Relaxed crystal structures

Cd5OS4 (I-4m2), relaxed in r2SCAN+D4:
{"group": "I-4m2", "cell": {"a": 4.083, "c": 27.456}, "sites": [["Cd", "2a", 0, 0, 0], ["Cd", "4e", 0, 0, 0.2166], ["Cd", "4e", 0, 0, 0.3912], ["O", "2c", 0, 0.5, 0.25], ["S", "4f", 0, 0.5, 0.0544], ["S", "4f", 0, 0.5, 0.6628]]}

Cd5OS4 (I-4), relaxed in r2SCAN+D4:
{"group": "I-4", "cell": {"a": 8.985, "c": 5.684}, "sites": [["O", "2a", 0, 0, 0], ["S", "8g", 0.3975, 0.792, 0.9999], ["Cd", "8g", 0.0883, 0.1832, 0.2183], ["Cd", "2d", 0, 0.5, 0.75]]}

Lu2O2S (P-3m1), relaxed in r2SCAN+D4:
{"group": "P-3m1", "cell": {"a": 3.691, "c": 6.461}, "sites": [["Lu", "2d", "1/3", "2/3", 0.2828], ["O", "2d", "1/3", "2/3", 0.6295], ["S", "1a", 0, 0, 0]]}

Y2OS2 (P21/c), relaxed in r2SCAN+D4:
{"group": "P2_1/c", "cell": {"a": 8.253, "b": 6.874, "c": 6.846, "beta": 99.54}, "sites": [["Y", "4e", 0.0758, 0.1443, 0.3214], ["Y", "4e", 0.3616, 0.5543, 0.2498], ["O", "4e", 0.1166, 0.0872, 0.6495], ["S", "4e", 0.1805, 0.6334, 0.5754], ["S", "4e", 0.4238, 0.2231, 0.4696]]}

Sc2O2S (P63/mmc), relaxed in r2SCAN+D4:
{"group": "P6_3/mmc", "cell": {"a": 3.518, "c": 12.505}, "sites": [["Sc", "4f", "1/3", "2/3", 0.1066], ["O", "4f", "1/3", "2/3", 0.5652], ["S", "2b", 0, 0, 0.25]]}

HfOS (P213), relaxed in r2SCAN+D4:
{"group": "P2_13", "cell": {"a": 5.668}, "sites": [["Hf", "4a", 0.3199, 0.3199, 0.3199], ["O", "4a", 0.9049, 0.9049, 0.9049], ["S", "4a", 0.5816, 0.5816, 0.5816]]}
